Relaxed structures from a DFT study of the gas-phase protolysis HfI4 + N2H4 → Hf(NH2NH)I3 + HI

They can include metastable forms and fragments. Learned potentials proposed many of the starting structures.

A free molecule (3 H, 1 Hf, 3 I and 2 N atoms, singlet), relaxed in ωB97X-D3(BJ):
9
pbc="F F F"
Hf 0.378 -0.074 0.986
I 1.176 -2.638 0.921
I -0.971 0.341 3.258
I 2.349 1.742 0.811
N -1.058 0.287 -0.345
H -1.959 0.528 -0.729
N -0.024 -0.035 -1.262
H 0.282 0.735 -1.847
H -0.174 -0.887 -1.792

The reactants' complex (4 H, 1 Hf, 4 I and 2 N atoms, singlet), relaxed in ωB97X-D3(BJ):
11
pbc="F F F"
Hf -0.581 -0.885 0.563
I -2.436 -0.528 2.448
I -2.226 -0.399 -1.609
I 1.615 -0.503 2.202
I -0.165 -3.474 0.068
N 0.865 0.265 -0.862
H 1.858 0.325 -0.663
H 0.658 0.351 -1.852
N 0.123 1.242 -0.092
H 0.744 1.788 0.495
H -0.453 1.818 -0.697
